Relaxed structures: Pm-3m BaNbO3(100) on I-4 Ni3P(110)

5 cells of BaNbO3(100) on 3 of Ni3P(110), with [02-1] along [1-13]; the film is strained by +0.2% and −3.2% in the plane and +1.1% along its normal. The learned potential PET-MAD placed the film on the substrate, for up to three pairs of terminations. DFT then relaxed up to 6 Å on each side of the interface, with the rest of the substrate held and the rest of the film rigid, and the same atoms of each slab alone.

The interface (15 Ba, 15 Nb, 72 Ni, 45 O and 24 P atoms), relaxed in r2SCAN+rVV10:
171
Lattice="6.4754 6.2539 0 -6.4754 6.2539 0 0 0 38.4" pbc="T T F"
Ni 0.021 2.955 7.614
Ni -5.281 5.364 7.57
Ni -0.964 5.364 7.57
Ni 3.353 5.364 7.57
Ni -2.138 9.209 7.614
Ni 2.179 9.209 7.614
P -3.13 4.735 7.742
P 1.187 4.735 7.742
P -0.972 10.989 7.742
Ni -3.214 6.916 7.851
Ni 1.103 6.916 7.851
Ni 5.42 6.916 7.851
P 1.118 1.2 8.165
P -1.04 7.455 8.165
P 3.276 7.455 8.165
Ni -2.061 3.033 8.645
Ni 2.256 3.033 8.645
Ni 0.097 9.287 8.645
Ni -2.15 5.585 9.638
Ni 2.167 5.586 9.638
Ni 0.008 11.839 9.638
Ni -4.333 4.324 9.698
Ni -0.016 4.324 9.698
Ni 4.301 4.324 9.698
Ni -0.011 1.933 10.001
Ni -2.169 8.187 10.001
Ni 2.148 8.187 10.001
Ni -4.331 6.961 10.129
Ni -0.014 6.961 10.129
Ni 4.303 6.961 10.129
Ni -2.116 3.341 11.03
Ni 2.201 3.341 11.03
Ni 0.042 9.594 11.03
P -3.323 5.221 11.362
P 0.994 5.221 11.362
P 5.311 5.221 11.362
P 1.157 1.642 11.892
Ni -5.475 5.622 11.94
Ni -1.158 5.622 11.94
Ni 3.159 5.622 11.94
P -1.001 7.896 11.892
P 3.316 7.896 11.892
Ni -0.979 1.045 12.317
Ni -0.021 3.453 12.258
Ni -3.137 7.299 12.317
Ni 1.18 7.299 12.317
Ni -2.18 9.707 12.258
Ni 2.137 9.707 12.258
Ni -2.176 2.838 13.643
Ni -3.13 5.221 13.624
Ni 1.163 5.226 13.639
Ni -0.008 9.076 13.638
Ni -0.996 11.477 13.622
Ni 2.144 2.832 13.656
P 3.303 4.635 14.038
Ni -5.488 6.942 13.966
Ni -1.156 6.915 14.013
Ni 3.123 6.931 14.008
P 1.155 10.89 14.011
P -0.998 4.639 14.052
P 5.301 7.338 14.547
P -3.3 7.324 14.583
P 1.018 7.32 14.601
Ni -2.104 9.201 14.91
Ni 2.192 9.204 14.938
Ni 0.041 2.966 14.966
Ni -4.328 5.612 15.738
Ni 0.023 5.585 15.818
Ni 4.28 5.593 15.777
Ni 2.122 4.324 15.938
Ni -2.17 4.356 15.947
Ni -0.056 10.615 15.859
Ni -4.37 8.228 16.242
Ni -0.035 8.234 16.232
Ni 4.214 8.218 16.217
Ni -0.009 0.741 16.269
Ni 2.152 6.906 16.447
Ni -2.11 7.015 16.392
Ni -2.168 9.61 17.305
Ni 2.319 9.674 17.318
Ni 0.093 3.448 17.411
P 1.019 11.473 17.613
P 3.158 5.163 17.701
P -1.129 5.315 17.66
P -1.09 1.723 18.006
Ni -3.354 5.676 18.103
Ni 5.34 5.756 18.084
P -3.224 7.858 18.106
P 1.201 7.983 18.09
Ni -0.04 9.753 18.245
Ni 1.039 1.008 18.394
Ni 0.994 5.683 18.402
Ni -2.088 3.585 18.643
Ni 3.325 7.191 18.633
Ni -1.018 7.37 18.594
Ni 2.173 3.397 18.662
Nb 0.028 3.529 20.341
Nb -3.892 4.851 20.408
O -1.949 4.125 20.547
O 0.696 5.441 20.474
Nb 5.282 6.046 20.493
Nb 1.353 7.356 20.488
Nb -2.542 8.583 20.474
O 1.989 3.048 20.621
O 3.304 6.783 20.613
O -0.679 7.863 20.615
O -1.903 10.464 20.717
O 0.685 11.712 20.747
O -0.547 1.685 20.787
O 1.944 9.279 20.806
O -3.247 6.675 20.891
Ba 2.608 4.843 22.538
Ba -1.273 6.051 22.538
O 0.041 3.639 22.613
Ba -5.139 7.35 22.597
O 1.301 7.327 22.647
O -2.571 8.597 22.648
Ba 3.93 8.602 22.557
Ba 0.029 9.827 22.592
O -3.815 4.817 22.704
O 5.192 6.055 22.672
Nb 0.029 3.588 24.645
O -0.622 1.713 24.687
O 1.969 2.967 24.688
O -1.909 4.207 24.706
Nb -3.855 4.832 24.651
O 0.676 5.461 24.709
Nb 5.2 6.087 24.666
O -3.209 6.712 24.72
O 3.261 6.711 24.695
Nb 1.318 7.33 24.665
O -0.625 7.956 24.692
Nb -2.561 8.589 24.658
O 1.967 9.209 24.717
O -1.921 10.462 24.716
O 0.675 11.713 24.698
O 0.028 3.585 26.737
O -3.857 4.836 26.737
Ba 2.616 4.834 26.711
Ba -1.27 6.085 26.711
O 5.208 6.087 26.737
Ba -5.155 7.336 26.711
O 1.323 7.337 26.737
O -2.562 8.588 26.737
Ba 3.911 8.586 26.711
Ba 0.026 9.837 26.711
O -0.62 1.707 28.805
O 1.971 2.958 28.818
Nb 0.027 3.584 28.807
O -1.914 4.209 28.818
Nb -3.858 4.835 28.807
O 0.675 5.459 28.805
Nb 5.208 6.086 28.807
O -3.21 6.71 28.805
O 3.266 6.711 28.818
Nb 1.323 7.337 28.807
O -0.619 7.962 28.818
Nb -2.563 8.587 28.807
O 1.97 9.212 28.805
O -1.915 10.462 28.805
O 0.676 11.714 28.818
O 0.027 3.581 30.848
O -3.859 4.831 30.848
Ba 2.62 4.838 30.797
Ba -1.265 6.089 30.797
O 5.207 6.082 30.848
Ba -5.15 7.339 30.797
O 1.322 7.333 30.848
O -2.564 8.584 30.848
Ba 3.916 8.59 30.797
Ba 0.03 9.841 30.797

The strained slab of Pm-3m BaNbO3(100) alone (15 Ba, 15 Nb and 45 O atoms), relaxed in r2SCAN+rVV10:
75
Lattice="6.4754 6.2539 0 -6.4754 6.2539 0 0 0 24" pbc="T T F"
O -0.643 1.709 6.856
O 1.947 2.96 6.905
O -1.938 4.211 6.905
O 0.652 5.461 6.856
O -3.233 6.712 6.856
O 3.242 6.712 6.905
O -0.643 7.963 6.905
O 1.947 9.214 6.856
O -1.938 10.464 6.856
O 0.652 11.715 6.905
Nb 0.005 3.585 6.967
Nb -3.881 4.836 6.967
Nb 5.185 6.086 6.967
Nb 1.3 7.337 6.967
Nb -2.585 8.588 6.967
O 0.005 3.585 8.91
O -3.881 4.835 8.91
Ba 2.594 4.835 8.878
Ba -1.291 6.086 8.877
O 5.185 6.086 8.91
Ba -5.176 7.337 8.877
O 1.3 7.337 8.91
O -2.585 8.588 8.91
Ba 3.89 8.588 8.877
Ba 0.005 9.838 8.878
O -0.643 1.708 10.981
O 1.948 2.959 10.985
Nb 0.005 3.584 10.986
O -1.937 4.21 10.985
Nb -3.88 4.835 10.986
O 0.653 5.461 10.981
Nb 5.186 6.086 10.986
O -3.233 6.712 10.981
O 3.243 6.712 10.985
Nb 1.3 7.337 10.986
O -0.642 7.962 10.985
Nb -2.585 8.588 10.986
O 1.948 9.213 10.981
O -1.938 10.464 10.981
O 0.653 11.715 10.985
O 0.006 3.585 13.049
O -3.879 4.836 13.049
Ba 2.594 4.834 13.022
Ba -1.291 6.085 13.022
O 5.187 6.087 13.049
Ba -5.176 7.336 13.022
O 1.302 7.338 13.049
O -2.584 8.588 13.049
Ba 3.889 8.587 13.022
Ba 0.004 9.837 13.022
O -0.642 1.707 15.116
O 1.949 2.959 15.13
Nb 0.006 3.584 15.119
O -1.936 4.21 15.13
Nb -3.88 4.835 15.119
O 0.653 5.46 15.116
Nb 5.186 6.086 15.119
O -3.232 6.71 15.116
O 3.244 6.711 15.13
Nb 1.301 7.337 15.119
O -0.641 7.962 15.13
Nb -2.584 8.588 15.119
O 1.948 9.212 15.116
O -1.937 10.463 15.116
O 0.654 11.714 15.13
Ba 2.599 4.838 17.108
Ba -1.287 6.089 17.108
Ba -5.172 7.34 17.108
Ba 3.894 8.591 17.108
Ba 0.008 9.841 17.108
O 0.005 3.581 17.159
O -3.881 4.832 17.159
O 5.185 6.082 17.159
O 1.3 7.333 17.159
O -2.586 8.584 17.159

The interface (15 Ba, 15 Nb, 72 Ni, 45 O and 24 P atoms), relaxed in r2SCAN+rVV10:
171
Lattice="6.4754 6.2539 0 -6.4754 6.2539 0 0 0 38.4" pbc="T T F"
Ni 0.021 2.955 7.204
Ni -5.281 5.364 7.16
Ni -0.964 5.364 7.16
Ni 3.353 5.364 7.16
Ni -2.138 9.209 7.204
Ni 2.179 9.209 7.204
P -3.13 4.735 7.331
P 1.187 4.735 7.331
P -0.972 10.989 7.331
Ni -3.214 6.916 7.44
Ni 1.103 6.916 7.44
Ni 5.42 6.916 7.44
P 1.118 1.2 7.754
P -1.04 7.455 7.754
P 3.276 7.455 7.754
Ni -2.061 3.033 8.234
Ni 2.256 3.033 8.234
Ni 0.097 9.287 8.234
Ni -2.15 5.585 9.228
Ni 2.167 5.586 9.228
Ni 0.008 11.839 9.228
Ni -4.333 4.324 9.287
Ni -0.016 4.324 9.287
Ni 4.301 4.324 9.287
Ni -0.011 1.933 9.591
Ni -2.169 8.187 9.591
Ni 2.148 8.187 9.591
Ni -4.331 6.961 9.719
Ni -0.014 6.961 9.719
Ni 4.303 6.961 9.719
Ni -2.116 3.341 10.62
Ni 2.201 3.341 10.62
Ni 0.042 9.594 10.62
P -3.323 5.221 10.951
P 0.994 5.221 10.951
P 5.311 5.221 10.951
P 1.157 1.642 11.482
Ni -5.475 5.622 11.529
Ni -1.158 5.622 11.529
Ni 3.159 5.622 11.529
P -1.001 7.896 11.482
P 3.316 7.896 11.482
Ni -0.021 3.453 11.848
Ni -2.18 9.707 11.848
Ni 2.137 9.707 11.848
Ni -0.979 1.045 11.906
Ni -3.137 7.299 11.906
Ni 1.18 7.299 11.906
Ni -2.165 2.853 13.218
Ni 2.149 2.853 13.213
Ni -3.145 5.236 13.241
Ni 1.166 5.238 13.244
Ni -0.007 9.107 13.212
Ni -1.002 11.494 13.246
Ni -5.462 6.93 13.575
Ni -1.132 6.928 13.572
Ni 3.185 6.928 13.575
P 1.152 10.905 13.643
P -1.005 4.652 13.658
P 3.306 4.655 13.665
P -3.303 7.353 14.128
P 1.022 7.357 14.129
P 5.329 7.356 14.142
Ni 0.058 2.962 14.51
Ni -2.102 9.213 14.489
Ni 2.219 9.223 14.516
Ni -4.344 5.58 15.41
Ni -0.03 5.583 15.428
Ni 4.279 5.586 15.444
Ni -2.179 4.33 15.548
Ni -0.032 10.583 15.517
Ni 2.133 4.334 15.55
Ni -4.355 8.189 15.797
Ni -0.043 8.187 15.789
Ni 4.296 8.207 15.821
Ni -0.024 0.657 15.876
Ni -2.179 6.927 15.86
Ni 2.137 6.936 15.866
Ni 0.107 3.232 16.917
Ni -2.055 9.483 16.887
Ni 2.306 9.487 16.941
P 1.119 11.296 17.336
P -1.035 5.037 17.377
P 3.284 5.028 17.41
P -0.98 1.511 17.743
Ni -3.184 5.594 17.702
Ni 1.119 5.608 17.712
Ni 5.435 5.59 17.748
P -3.139 7.761 17.747
P 1.182 7.774 17.749
Ni 2.178 3.27 17.935
Ni -5.268 7.12 17.919
Ni 3.357 7.132 17.907
Ni -0.97 7.153 17.918
Ni 0.024 9.546 17.893
Ni -2.112 3.296 18.033
Ba -2.034 9.56 20.485
Ba -4.622 4.526 20.55
Ba 0.538 2.061 20.726
Ba -0.752 5.786 20.738
Ba 3.126 7.036 20.828
O -2.059 3.319 21.055
O 1.848 4.541 21.068
O 5.722 5.751 21.059
O -3.329 7.04 21.064
O 0.556 8.319 21.071
Nb -2.054 3.297 22.945
Nb 1.846 4.535 22.948
Nb 5.731 5.779 22.932
Nb -3.342 7.045 22.929
Nb 0.533 8.306 22.943
O -1.404 1.412 23.031
O -0.104 3.916 23.013
O 3.781 5.168 23.028
O -5.286 6.419 23.009
O -1.397 7.667 23.019
O 2.488 8.921 23.024
O 2.475 2.66 23.078
O -2.69 5.172 23.079
O 1.19 6.42 23.051
O -0.104 10.17 23.107
Ba 0.541 2.036 25.04
Ba -4.637 4.546 25.036
Ba -0.752 5.795 25.041
Ba 3.134 7.043 25.045
Ba -2.048 9.544 25.035
O -2.042 3.285 25.073
O 1.835 4.545 25.078
O 5.722 5.804 25.08
O -3.343 7.044 25.083
O 0.547 8.286 25.084
O -1.401 1.414 27.13
O 2.485 2.665 27.13
Nb -2.047 3.291 27.12
O -0.104 3.916 27.125
Nb 1.838 4.542 27.12
O -2.696 5.167 27.13
O 3.781 5.167 27.125
Nb 5.724 5.793 27.12
O -5.284 6.417 27.125
O 1.19 6.417 27.13
Nb -3.342 7.043 27.12
O -1.399 7.668 27.125
Nb 0.543 8.294 27.12
O 2.486 8.919 27.125
O -0.106 10.17 27.13
Ba 0.547 2.039 29.226
O -2.046 3.289 29.204
Ba -4.633 4.541 29.226
O 1.839 4.54 29.204
Ba -0.748 5.792 29.226
O 5.724 5.791 29.204
O -3.341 7.042 29.204
Ba 3.137 7.043 29.226
O 0.544 8.292 29.204
Ba -2.043 9.544 29.226
Nb -2.044 3.294 31.159
O -0.102 3.915 31.213
Nb 1.841 4.545 31.159
O 3.784 5.166 31.213
Nb 5.726 5.795 31.159
O -5.282 6.417 31.213
Nb -3.339 7.046 31.159
O -1.397 7.668 31.213
Nb 0.546 8.297 31.159
O 2.489 8.918 31.213
O -1.396 1.415 31.261
O 2.489 2.666 31.261
O -2.691 5.167 31.261
O 1.194 6.418 31.261
O -0.101 10.17 31.261

The strained slab of Pm-3m BaNbO3(100) alone (15 Ba, 15 Nb and 45 O atoms), relaxed in r2SCAN+rVV10:
75
Lattice="6.4754 6.2539 0 -6.4754 6.2539 0 0 0 24" pbc="T T F"
Ba 0.539 2.038 6.87
O -2.053 3.287 6.894
Ba -4.642 4.539 6.87
O 1.833 4.538 6.894
Ba -0.756 5.79 6.87
O 5.718 5.789 6.894
O -3.348 7.04 6.894
Ba 3.129 7.041 6.87
O 0.538 8.29 6.894
Ba -2.051 9.542 6.87
O -1.405 1.411 8.893
O 2.481 2.662 8.893
Nb -2.052 3.288 8.881
O -0.11 3.913 8.88
Nb 1.833 4.538 8.881
O -2.7 5.164 8.893
O 3.776 5.164 8.88
Nb 5.718 5.789 8.881
O -5.29 6.415 8.88
O 1.186 6.415 8.893
Nb -3.347 7.04 8.881
O -1.405 7.665 8.88
Nb 0.538 8.291 8.881
O 2.481 8.916 8.88
O -0.109 10.167 8.893
O -2.052 3.288 10.946
O 1.833 4.538 10.946
O 5.719 5.789 10.946
O -3.347 7.04 10.946
O 0.538 8.291 10.946
Ba 0.538 2.037 11.002
Ba -4.642 4.538 11.002
Ba -0.757 5.789 11.002
Ba 3.128 7.04 11.002
Ba -2.052 9.541 11.002
O -1.405 1.411 13.026
O 2.48 2.662 13.026
Nb -2.052 3.288 13.016
O -0.109 3.912 13.021
Nb 1.833 4.538 13.016
O -2.701 5.163 13.026
O 3.776 5.163 13.021
Nb 5.719 5.789 13.016
O -5.289 6.414 13.021
O 1.185 6.414 13.026
Nb -3.347 7.04 13.016
O -1.404 7.665 13.021
Nb 0.538 8.291 13.016
O 2.481 8.915 13.021
O -0.11 10.166 13.026
Ba 0.542 2.036 15.122
O -2.051 3.286 15.1
Ba -4.638 4.538 15.122
O 1.834 4.537 15.1
Ba -0.753 5.788 15.122
O 5.72 5.787 15.1
O -3.346 7.038 15.1
Ba 3.132 7.039 15.122
O 0.539 8.289 15.1
Ba -2.048 9.541 15.122
Nb -2.049 3.29 17.055
O -0.106 3.912 17.109
Nb 1.836 4.541 17.055
O 3.779 5.163 17.109
Nb 5.721 5.792 17.055
O -5.287 6.413 17.109
Nb -3.344 7.043 17.055
O -1.402 7.664 17.109
Nb 0.541 8.293 17.055
O 2.484 8.915 17.109
O -1.401 1.411 17.157
O 2.484 2.662 17.157
O -2.696 5.164 17.157
O 1.189 6.415 17.157
O -0.106 10.167 17.157
